Relaxed structures from a DFT study of a neutral C atom on Si's site in H-covered Si(001)-2×1, strained by −1.5% in its plane

They can include metastable forms and reference structures, such as a clean host or a free molecule. Learned potentials proposed many of the starting structures, and made any amorphous part.

A slab (CH48Si223), relaxed in r2SCAN+rVV10 with the first 64 atoms held:
272
Lattice="15.1441 0 0 0 15.1441 0 0 0 32.5" pbc="T T F"
H 1.122 1.893 6
H 2.664 1.893 6
H 4.908 1.893 6
H 6.45 1.893 6
H 8.694 1.893 6
H 10.236 1.893 6
H 12.48 1.893 6
H 14.022 1.893 6
H 1.122 5.679 6
H 2.664 5.679 6
H 4.908 5.679 6
H 6.45 5.679 6
H 8.694 5.679 6
H 10.236 5.679 6
H 12.48 5.679 6
H 14.022 5.679 6
H 1.122 9.465 6
H 2.664 9.465 6
H 4.908 9.465 6
H 6.45 9.465 6
H 8.694 9.465 6
H 10.236 9.465 6
H 12.48 9.465 6
H 14.022 9.465 6
H 1.122 13.251 6
H 2.664 13.251 6
H 4.908 13.251 6
H 6.45 13.251 6
H 8.694 13.251 6
H 10.236 13.251 6
H 12.48 13.251 6
H 14.022 13.251 6
Si 0 1.893 6.98
Si 3.786 1.893 6.98
Si 7.572 1.893 6.98
Si 11.358 1.893 6.98
Si 0 5.679 6.98
Si 3.786 5.679 6.98
Si 7.572 5.679 6.98
Si 11.358 5.679 6.98
Si 0 9.465 6.98
Si 3.786 9.465 6.98
Si 7.572 9.465 6.98
Si 11.358 9.465 6.98
Si 0 13.251 6.98
Si 3.786 13.251 6.98
Si 7.572 13.251 6.98
Si 11.358 13.251 6.98
Si 0 0 8.354
Si 3.786 0 8.354
Si 7.572 0 8.354
Si 11.358 0 8.354
Si 0 3.786 8.354
Si 3.786 3.786 8.354
Si 7.572 3.786 8.354
Si 11.358 3.786 8.354
Si 0 7.572 8.354
Si 3.786 7.572 8.354
Si 7.572 7.572 8.354
Si 11.358 7.572 8.354
Si 0 11.358 8.354
Si 3.786 11.358 8.354
Si 7.572 11.358 8.354
Si 11.358 11.358 8.354
Si 5.679 0 9.728
Si 9.465 -0.001 9.723
Si 13.251 0 9.728
Si 1.893 3.785 9.724
Si 5.679 3.786 9.728
Si 9.465 3.786 9.722
Si 13.251 3.786 9.728
Si 1.893 7.573 9.724
Si 5.679 7.572 9.728
Si 9.465 7.572 9.722
Si 13.251 7.572 9.728
Si 1.893 11.362 9.726
Si 5.679 11.359 9.728
Si 9.465 11.359 9.723
Si 13.251 11.358 9.728
Si 1.893 15.14 9.726
Si 1.893 1.89 11.094
Si 5.68 1.892 11.103
Si 9.465 1.892 11.092
Si 13.25 1.892 11.103
Si 1.893 5.679 11.095
Si 5.68 5.679 11.103
Si 9.465 5.679 11.092
Si 13.251 5.679 11.103
Si 1.893 9.468 11.094
Si 5.68 9.466 11.103
Si 9.465 9.466 11.092
Si 13.25 9.466 11.103
Si 1.893 13.251 11.108
Si 5.681 13.251 11.105
Si 9.465 13.251 11.096
Si 13.25 13.251 11.105
Si 0.005 1.89 12.471
Si 3.781 1.89 12.471
Si 7.58 1.892 12.471
Si 11.351 1.893 12.471
Si 0.004 5.679 12.472
Si 3.782 5.679 12.472
Si 7.579 5.679 12.471
Si 11.351 5.679 12.471
Si 0.005 9.468 12.471
Si 3.781 9.469 12.471
Si 7.58 9.466 12.471
Si 11.351 9.466 12.471
Si 3.789 13.251 12.483
Si 7.578 13.251 12.475
Si 11.352 13.251 12.476
Si 15.141 13.251 12.483
Si 7.584 0.001 13.848
Si 11.347 0.002 13.849
Si 0.009 3.782 13.842
Si 3.778 3.783 13.842
Si 7.584 3.785 13.844
Si 11.346 3.786 13.844
Si 0.009 7.575 13.842
Si 3.778 7.576 13.842
Si 7.584 7.572 13.844
Si 11.346 7.573 13.844
Si 7.584 11.356 13.848
Si 11.347 11.357 13.848
Si 0 0.004 13.855
Si 3.787 0.004 13.855
Si 0 11.354 13.855
Si 3.787 11.355 13.855
Si 5.692 0.011 15.216
Si 9.465 0 15.244
Si 13.238 0.011 15.216
Si 1.893 3.783 15.232
Si 5.681 3.783 15.195
Si 9.465 3.787 15.24
Si 13.25 3.783 15.195
Si 1.893 7.575 15.232
Si 5.681 7.576 15.195
Si 9.465 7.572 15.241
Si 13.249 7.576 15.195
Si 5.692 11.347 15.216
Si 13.238 11.347 15.216
Si 1.893 11.362 15.234
Si 9.465 11.358 15.244
Si 1.893 15.14 15.234
Si 5.675 5.679 16.55
Si 13.256 5.679 16.55
Si 1.893 1.886 16.61
Si 5.701 1.91 16.588
Si 9.465 1.894 16.625
Si 13.23 1.91 16.588
Si 1.893 5.679 16.607
Si 9.465 5.679 16.623
Si 5.701 9.449 16.588
Si 13.23 9.449 16.588
Si 1.893 9.472 16.61
Si 9.465 9.464 16.625
Si 1.893 13.251 16.621
Si 5.687 13.251 16.569
Si 9.465 13.251 16.626
Si 13.243 13.251 16.569
Si 3.814 1.888 17.956
Si 7.571 1.919 18.003
Si 11.36 1.918 18.003
Si 15.117 1.888 17.956
Si 3.814 5.679 17.95
Si 7.531 5.679 17.954
Si 11.399 5.679 17.954
Si 15.117 5.679 17.95
Si 7.571 9.44 18.003
Si 11.36 9.439 18.004
Si 3.814 9.47 17.956
Si 15.117 9.47 17.956
Si 3.819 13.251 17.963
Si 7.547 13.251 17.976
Si 11.384 13.251 17.976
Si 15.111 13.251 17.963
Si 3.834 -0.001 19.336
Si 7.532 0.006 19.347
Si 11.399 0.005 19.347
Si 15.097 -0.001 19.336
Si 3.821 3.782 19.317
Si 15.11 3.783 19.317
Si 3.821 7.576 19.317
Si 15.11 7.576 19.317
Si 3.834 11.359 19.336
Si 7.532 11.353 19.347
Si 11.399 11.352 19.347
Si 15.096 11.359 19.336
Si 7.57 3.831 19.38
Si 11.361 3.83 19.381
Si 7.57 7.528 19.381
Si 11.361 7.527 19.381
Si 1.893 -0.001 20.613
Si 9.465 0.047 20.632
Si 1.893 3.79 20.613
Si 1.893 7.568 20.613
Si 9.465 11.311 20.632
Si 1.893 11.36 20.613
Si 5.679 0 20.803
Si 13.252 0 20.803
Si 5.669 3.778 20.762
Si 13.262 3.778 20.762
Si 9.465 4.053 20.758
Si 9.465 7.305 20.759
Si 5.669 7.58 20.762
Si 13.262 7.58 20.762
Si 5.679 11.358 20.803
Si 13.252 11.358 20.803
C 9.466 5.679 21.846
Si 1.893 1.894 21.948
Si 9.465 1.999 21.949
Si 9.465 9.359 21.949
Si 1.893 9.465 21.948
Si 1.893 5.679 21.96
Si 1.893 13.251 21.955
Si 9.465 13.251 21.96
Si 5.743 5.679 22.127
Si 13.188 5.679 22.127
Si 5.676 1.902 22.197
Si 13.255 1.901 22.197
Si 5.676 9.457 22.197
Si 13.254 9.457 22.197
Si 5.681 13.251 22.213
Si 13.25 13.251 22.213
Si 7.935 5.68 23.084
Si 10.996 5.68 23.084
Si 0.048 5.679 23.446
Si 3.739 5.679 23.446
Si 0.104 1.897 23.454
Si 3.683 1.897 23.455
Si 7.67 1.903 23.451
Si 11.261 1.903 23.451
Si 0.104 9.462 23.455
Si 3.683 9.462 23.454
Si 7.67 9.455 23.451
Si 11.261 9.455 23.451
Si 0.104 13.251 23.463
Si 3.683 13.251 23.463
Si 7.676 13.251 23.47
Si 11.254 13.251 23.47
Si 8.28 3.867 24.544
Si 10.652 3.867 24.543
Si 8.279 7.492 24.544
Si 10.652 7.492 24.544
Si 0.693 0.004 24.701
Si 3.093 0.004 24.701
Si 8.266 0.013 24.701
Si 10.665 0.013 24.701
Si 0.69 3.798 24.687
Si 3.097 3.798 24.687
Si 0.69 7.56 24.687
Si 3.097 7.56 24.687
Si 8.266 11.345 24.701
Si 10.665 11.345 24.701
Si 0.694 11.354 24.701
Si 3.094 11.354 24.701
H 7.649 4.139 25.868
H 11.283 4.138 25.867
H 7.648 7.221 25.868
H 11.283 7.221 25.868
H 0.135 0.008 26.085
H 3.652 0.008 26.085
H 7.708 0.02 26.085
H 11.222 0.02 26.085
H 0.146 3.79 26.077
H 3.64 3.79 26.078
H 0.147 7.568 26.078
H 3.64 7.569 26.077
H 0.135 11.35 26.085
H 7.708 11.338 26.085
H 11.223 11.338 26.085
H 3.653 11.35 26.085

A slab (CH48Si223), relaxed in r2SCAN+rVV10 with the first 64 atoms held:
272
Lattice="15.1441 0 0 0 15.1441 0 0 0 32.5" pbc="T T F"
H 1.122 1.893 6
H 2.664 1.893 6
H 4.908 1.893 6
H 6.45 1.893 6
H 8.694 1.893 6
H 10.236 1.893 6
H 12.48 1.893 6
H 14.022 1.893 6
H 1.122 5.679 6
H 2.664 5.679 6
H 4.908 5.679 6
H 6.45 5.679 6
H 8.694 5.679 6
H 10.236 5.679 6
H 12.48 5.679 6
H 14.022 5.679 6
H 1.122 9.465 6
H 2.664 9.465 6
H 4.908 9.465 6
H 6.45 9.465 6
H 8.694 9.465 6
H 10.236 9.465 6
H 12.48 9.465 6
H 14.022 9.465 6
H 1.122 13.251 6
H 2.664 13.251 6
H 4.908 13.251 6
H 6.45 13.251 6
H 8.694 13.251 6
H 10.236 13.251 6
H 12.48 13.251 6
H 14.022 13.251 6
Si 0 1.893 6.98
Si 3.786 1.893 6.98
Si 7.572 1.893 6.98
Si 11.358 1.893 6.98
Si 0 5.679 6.98
Si 3.786 5.679 6.98
Si 7.572 5.679 6.98
Si 11.358 5.679 6.98
Si 0 9.465 6.98
Si 3.786 9.465 6.98
Si 7.572 9.465 6.98
Si 11.358 9.465 6.98
Si 0 13.251 6.98
Si 3.786 13.251 6.98
Si 7.572 13.251 6.98
Si 11.358 13.251 6.98
Si 0 0 8.354
Si 3.786 0 8.354
Si 7.572 0 8.354
Si 11.358 0 8.354
Si 0 3.786 8.354
Si 3.786 3.786 8.354
Si 7.572 3.786 8.354
Si 11.358 3.786 8.354
Si 0 7.572 8.354
Si 3.786 7.572 8.354
Si 7.572 7.572 8.354
Si 11.358 7.572 8.354
Si 0 11.358 8.354
Si 3.786 11.358 8.354
Si 7.572 11.358 8.354
Si 11.358 11.358 8.354
Si 1.892 0 9.722
Si 5.679 0 9.73
Si 9.466 0 9.722
Si 13.251 0 9.739
Si 1.893 3.787 9.721
Si 5.679 3.787 9.728
Si 9.465 3.787 9.721
Si 13.251 3.787 9.73
Si 1.893 7.572 9.721
Si 5.679 7.572 9.729
Si 9.465 7.572 9.721
Si 13.251 7.572 9.731
Si 1.893 11.357 9.721
Si 5.679 11.358 9.728
Si 9.465 11.357 9.721
Si 13.251 11.357 9.73
Si 1.891 1.895 11.091
Si 5.679 1.895 11.105
Si 9.467 1.895 11.091
Si 13.251 1.901 11.114
Si 1.893 5.68 11.091
Si 5.679 5.679 11.105
Si 9.465 5.68 11.091
Si 13.251 5.679 11.108
Si 1.893 9.464 11.091
Si 5.679 9.465 11.105
Si 9.465 9.464 11.091
Si 13.251 9.465 11.108
Si 1.891 13.249 11.091
Si 5.679 13.249 11.105
Si 9.467 13.249 11.091
Si 13.251 13.243 11.114
Si 0.012 1.903 12.479
Si 3.776 1.896 12.47
Si 7.582 1.896 12.47
Si 11.346 1.903 12.479
Si 0.009 5.68 12.473
Si 3.778 5.68 12.471
Si 7.58 5.68 12.471
Si 11.349 5.68 12.474
Si 0.009 9.464 12.474
Si 3.778 9.464 12.471
Si 7.58 9.464 12.471
Si 11.349 9.464 12.473
Si 0.012 13.241 12.479
Si 3.776 13.248 12.47
Si 7.582 13.248 12.47
Si 11.346 13.241 12.479
Si 0.01 0 13.838
Si 3.771 0 13.837
Si 7.587 0 13.837
Si 11.348 0 13.838
Si 3.771 3.789 13.845
Si 7.587 3.788 13.845
Si 0.015 7.572 13.848
Si 3.775 7.572 13.845
Si 7.583 7.572 13.845
Si 11.343 7.572 13.848
Si 3.771 11.356 13.845
Si 7.587 11.355 13.845
Si 0.024 3.798 13.861
Si 11.334 3.798 13.861
Si 0.024 11.346 13.861
Si 11.334 11.346 13.861
Si 1.889 0 15.232
Si 5.679 0 15.179
Si 9.469 0 15.232
Si 13.251 0 15.189
Si 5.679 3.787 15.187
Si 13.251 3.789 15.194
Si 1.896 7.572 15.247
Si 5.679 7.572 15.195
Si 9.462 7.572 15.247
Si 13.251 7.572 15.191
Si 5.679 11.357 15.187
Si 13.251 11.355 15.194
Si 1.909 3.808 15.269
Si 9.45 3.808 15.269
Si 1.909 11.336 15.269
Si 9.45 11.336 15.269
Si 5.679 1.89 16.542
Si 5.679 13.254 16.541
Si 1.886 1.891 16.617
Si 9.472 1.891 16.617
Si 13.251 1.892 16.553
Si 5.679 5.675 16.554
Si 13.251 5.681 16.556
Si 5.679 9.469 16.554
Si 13.251 9.463 16.556
Si 1.886 13.253 16.617
Si 9.472 13.253 16.617
Si 13.251 13.252 16.553
Si 1.923 5.71 16.666
Si 9.436 5.71 16.666
Si 1.923 9.434 16.666
Si 9.435 9.434 16.666
Si 3.817 1.89 17.941
Si 7.541 1.89 17.94
Si 3.817 13.254 17.941
Si 7.541 13.254 17.94
Si 11.397 1.889 17.963
Si 15.105 1.89 17.963
Si 3.87 5.728 18.018
Si 7.488 5.728 18.018
Si 11.391 5.68 17.962
Si 15.111 5.68 17.962
Si 3.87 9.416 18.018
Si 7.488 9.416 18.018
Si 11.392 9.464 17.962
Si 15.111 9.464 17.962
Si 11.397 13.255 17.963
Si 15.105 13.255 17.963
Si 3.829 0 19.311
Si 7.529 0 19.311
Si 11.418 0 19.344
Si 15.084 0 19.344
Si 3.834 3.784 19.305
Si 7.524 3.784 19.306
Si 11.41 3.784 19.333
Si 15.092 3.784 19.333
Si 11.375 7.572 19.327
Si 15.128 7.572 19.327
Si 3.834 11.361 19.305
Si 7.524 11.361 19.305
Si 11.41 11.36 19.333
Si 15.092 11.361 19.333
Si 4.089 7.572 19.503
Si 7.27 7.572 19.503
Si 1.894 0 20.598
Si 9.464 0 20.598
Si 1.898 3.787 20.594
Si 9.46 3.787 20.594
Si 1.976 7.572 20.573
Si 9.382 7.572 20.573
Si 1.898 11.357 20.594
Si 9.46 11.357 20.594
C 5.679 7.572 20.727
Si 5.679 0 20.757
Si 13.251 0 20.836
Si 13.251 3.783 20.807
Si 5.679 3.864 20.751
Si 13.251 7.572 20.802
Si 5.679 11.28 20.751
Si 13.251 11.361 20.807
Si 1.898 1.893 21.934
Si 9.461 1.893 21.935
Si 1.882 5.694 21.912
Si 9.476 5.694 21.912
Si 5.679 5.957 21.919
Si 5.679 9.187 21.919
Si 1.882 9.451 21.912
Si 9.476 9.451 21.912
Si 1.897 13.251 21.935
Si 9.461 13.251 21.934
Si 5.679 1.927 22.15
Si 13.251 1.906 22.241
Si 13.251 5.677 22.212
Si 13.251 9.467 22.212
Si 5.679 13.218 22.15
Si 13.251 13.238 22.241
Si 3.743 5.749 23.311
Si 7.615 5.749 23.311
Si 3.743 9.396 23.311
Si 7.615 9.395 23.311
Si 3.708 1.891 23.416
Si 7.65 1.891 23.416
Si 0.117 5.686 23.444
Si 11.241 5.686 23.444
Si 0.117 9.458 23.444
Si 11.241 9.458 23.444
Si 3.708 13.254 23.416
Si 7.65 13.254 23.416
Si 0.132 1.905 23.471
Si 11.227 1.905 23.471
Si 0.131 13.239 23.471
Si 11.226 13.239 23.471
Si 3.206 3.843 24.587
Si 8.152 3.843 24.587
Si 3.117 7.572 24.629
Si 8.241 7.572 24.629
Si 3.206 11.302 24.587
Si 8.152 11.301 24.587
Si 0.731 0 24.698
Si 3.131 0 24.677
Si 8.227 0 24.677
Si 10.628 0 24.698
Si 0.794 3.814 24.67
Si 10.564 3.814 24.67
Si 0.724 7.572 24.681
Si 10.634 7.572 24.681
Si 0.794 11.33 24.67
Si 10.564 11.33 24.67
H 3.787 3.883 25.962
H 7.571 3.882 25.961
H 3.724 7.572 25.993
H 7.634 7.572 25.993
H 3.787 11.262 25.962
H 7.57 11.261 25.962
H 0.191 0 26.09
H 3.707 0 26.053
H 7.651 0 26.053
H 11.167 0 26.09
H 0.3 3.828 26.079
H 11.058 3.828 26.079
H 0.185 7.572 26.073
H 11.173 7.572 26.073
H 0.301 11.316 26.079
H 11.058 11.316 26.079

A slab (CH48Si223), relaxed in r2SCAN+rVV10 with the first 64 atoms held:
272
Lattice="15.1441 0 0 0 15.1441 0 0 0 32.5" pbc="T T F"
H 1.122 1.893 6
H 2.664 1.893 6
H 4.908 1.893 6
H 6.45 1.893 6
H 8.694 1.893 6
H 10.236 1.893 6
H 12.48 1.893 6
H 14.022 1.893 6
H 1.122 5.679 6
H 2.664 5.679 6
H 4.908 5.679 6
H 6.45 5.679 6
H 8.694 5.679 6
H 10.236 5.679 6
H 12.48 5.679 6
H 14.022 5.679 6
H 1.122 9.465 6
H 2.664 9.465 6
H 4.908 9.465 6
H 6.45 9.465 6
H 8.694 9.465 6
H 10.236 9.465 6
H 12.48 9.465 6
H 14.022 9.465 6
H 1.122 13.251 6
H 2.664 13.251 6
H 4.908 13.251 6
H 6.45 13.251 6
H 8.694 13.251 6
H 10.236 13.251 6
H 12.48 13.251 6
H 14.022 13.251 6
Si 0 1.893 6.98
Si 3.786 1.893 6.98
Si 7.572 1.893 6.98
Si 11.358 1.893 6.98
Si 0 5.679 6.98
Si 3.786 5.679 6.98
Si 7.572 5.679 6.98
Si 11.358 5.679 6.98
Si 0 9.465 6.98
Si 3.786 9.465 6.98
Si 7.572 9.465 6.98
Si 11.358 9.465 6.98
Si 0 13.251 6.98
Si 3.786 13.251 6.98
Si 7.572 13.251 6.98
Si 11.358 13.251 6.98
Si 0 0 8.354
Si 3.786 0 8.354
Si 7.572 0 8.354
Si 11.358 0 8.354
Si 0 3.786 8.354
Si 3.786 3.786 8.354
Si 7.572 3.786 8.354
Si 11.358 3.786 8.354
Si 0 7.572 8.354
Si 3.786 7.572 8.354
Si 7.572 7.572 8.354
Si 11.358 7.572 8.354
Si 0 11.358 8.354
Si 3.786 11.358 8.354
Si 7.572 11.358 8.354
Si 11.358 11.358 8.354
Si 1.893 0 9.733
Si 5.678 0 9.728
Si 9.465 0 9.723
Si 13.252 0 9.728
Si 1.893 3.787 9.724
Si 5.679 3.787 9.728
Si 9.465 3.786 9.721
Si 13.251 3.787 9.728
Si 1.893 7.572 9.725
Si 5.679 7.572 9.728
Si 9.465 7.572 9.721
Si 13.251 7.572 9.728
Si 1.893 11.357 9.724
Si 5.679 11.358 9.728
Si 9.465 11.358 9.721
Si 13.251 11.357 9.728
Si 1.893 1.901 11.104
Si 5.678 1.894 11.102
Si 9.465 1.895 11.093
Si 13.252 1.894 11.102
Si 1.893 5.679 11.097
Si 5.68 5.68 11.103
Si 9.465 5.679 11.091
Si 13.251 5.68 11.103
Si 1.893 9.465 11.097
Si 5.68 9.465 11.103
Si 9.465 9.465 11.091
Si 13.251 9.465 11.103
Si 1.893 13.243 11.104
Si 9.465 13.249 11.093
Si 5.678 13.25 11.102
Si 13.252 13.25 11.102
Si 0 1.902 12.481
Si 3.786 1.903 12.48
Si 7.577 1.895 12.469
Si 11.354 1.895 12.469
Si 0.004 5.679 12.473
Si 3.783 5.68 12.473
Si 7.579 5.68 12.47
Si 11.351 5.68 12.47
Si 0.003 9.464 12.473
Si 3.783 9.465 12.473
Si 7.579 9.464 12.47
Si 11.351 9.464 12.47
Si 0 13.241 12.481
Si 3.786 13.242 12.481
Si 7.577 13.249 12.469
Si 11.354 13.249 12.469
Si 0.01 0 13.841
Si 3.776 0 13.84
Si 7.582 0 13.838
Si 11.348 0 13.838
Si 7.582 3.788 13.843
Si 11.349 3.788 13.843
Si 0.006 7.572 13.847
Si 3.78 7.572 13.847
Si 7.586 7.572 13.844
Si 11.345 7.572 13.844
Si 7.582 11.356 13.843
Si 11.349 11.357 13.843
Si 3.79 3.799 13.862
Si 15.14 3.798 13.862
Si 3.79 11.346 13.862
Si 15.14 11.346 13.862
Si 1.893 0 15.233
Si 5.679 0 15.189
Si 9.465 0 15.23
Si 13.251 0 15.189
Si 1.893 3.789 15.236
Si 5.699 3.81 15.224
Si 9.465 3.782 15.231
Si 13.231 3.81 15.224
Si 1.893 7.572 15.233
Si 5.685 7.572 15.2
Si 9.465 7.572 15.242
Si 13.245 7.572 15.2
Si 5.699 11.335 15.224
Si 13.231 11.335 15.224
Si 1.893 11.356 15.236
Si 9.465 11.362 15.231
Si 1.893 1.894 16.614
Si 5.681 1.893 16.554
Si 9.465 1.89 16.612
Si 13.25 1.893 16.555
Si 1.893 5.681 16.614
Si 5.714 5.712 16.603
Si 9.465 5.67 16.614
Si 13.217 5.712 16.603
Si 5.713 9.432 16.603
Si 13.217 9.432 16.603
Si 1.893 9.463 16.614
Si 9.465 9.474 16.614
Si 1.893 13.251 16.614
Si 5.681 13.251 16.554
Si 9.465 13.254 16.612
Si 13.25 13.251 16.555
Si 3.818 1.894 17.955
Si 7.541 1.89 17.953
Si 11.389 1.89 17.953
Si 15.113 1.894 17.955
Si 3.819 5.682 17.956
Si 7.594 5.723 18.019
Si 11.337 5.723 18.019
Si 15.111 5.682 17.956
Si 7.593 9.421 18.019
Si 11.337 9.421 18.019
Si 3.819 9.462 17.956
Si 15.112 9.462 17.956
Si 3.818 13.25 17.955
Si 7.541 13.255 17.953
Si 11.389 13.254 17.953
Si 15.113 13.25 17.955
Si 3.831 0 19.325
Si 7.526 0 19.328
Si 11.405 0 19.328
Si 15.099 0 19.325
Si 3.833 3.787 19.326
Si 7.529 3.785 19.318
Si 11.402 3.785 19.318
Si 15.098 3.787 19.326
Si 3.864 7.572 19.321
Si 15.067 7.572 19.321
Si 3.833 11.357 19.326
Si 7.529 11.359 19.318
Si 11.402 11.359 19.318
Si 15.098 11.357 19.326
Si 7.808 7.572 19.497
Si 11.122 7.572 19.497
Si 1.893 0 20.606
Si 9.465 0 20.604
Si 1.893 3.788 20.607
Si 9.465 3.876 20.59
Si 1.893 7.572 20.606
C 9.465 7.572 20.579
Si 9.465 11.269 20.59
Si 1.893 11.356 20.607
Si 5.676 0 20.787
Si 13.255 0 20.787
Si 5.681 3.791 20.784
Si 13.25 3.791 20.784
Si 5.759 7.572 20.76
Si 13.171 7.572 20.76
Si 5.681 11.353 20.784
Si 13.25 11.353 20.784
Si 9.465 5.96 21.711
Si 9.465 9.185 21.711
Si 1.893 1.894 21.944
Si 9.465 1.938 21.93
Si 1.893 5.681 21.948
Si 1.893 9.463 21.947
Si 9.465 13.207 21.929
Si 1.893 13.251 21.944
Si 5.675 1.896 22.189
Si 13.255 1.896 22.189
Si 5.668 5.698 22.172
Si 13.262 5.698 22.172
Si 5.668 9.447 22.172
Si 13.262 9.446 22.172
Si 5.675 13.249 22.189
Si 13.255 13.249 22.189
Si 7.719 5.753 23.299
Si 11.212 5.753 23.299
Si 7.719 9.391 23.299
Si 11.212 9.391 23.299
Si 0.103 1.894 23.449
Si 3.684 1.894 23.449
Si 7.672 1.899 23.433
Si 11.259 1.899 23.433
Si 3.687 9.461 23.45
Si 7.672 13.246 23.433
Si 11.259 13.246 23.433
Si 0.102 13.25 23.45
Si 3.684 13.25 23.45
Si 0.099 5.684 23.45
Si 3.688 5.684 23.45
Si 0.099 9.46 23.45
Si 8.275 3.855 24.557
Si 10.656 3.855 24.558
Si 8.275 11.289 24.558
Si 10.656 11.289 24.558
Si 0.693 0 24.692
Si 3.093 0 24.691
Si 8.267 0 24.677
Si 10.663 0 24.677
Si 0.692 3.789 24.689
Si 3.094 3.789 24.689
Si 0.694 7.572 24.696
Si 3.093 7.572 24.696
Si 8.267 7.572 24.653
Si 10.664 7.572 24.653
Si 0.693 11.355 24.689
Si 3.094 11.355 24.689
H 7.705 3.995 25.93
H 11.226 3.995 25.931
H 7.705 11.149 25.931
H 11.226 11.149 25.931
H 7.665 7.572 26.019
H 11.266 7.572 26.019
H 0.134 0 26.076
H 3.653 0 26.075
H 7.707 0 26.061
H 11.224 0 26.061
H 0.135 3.789 26.074
H 3.651 3.789 26.074
H 0.133 7.572 26.079
H 3.654 7.573 26.079
H 0.136 11.354 26.074
H 3.652 11.355 26.074
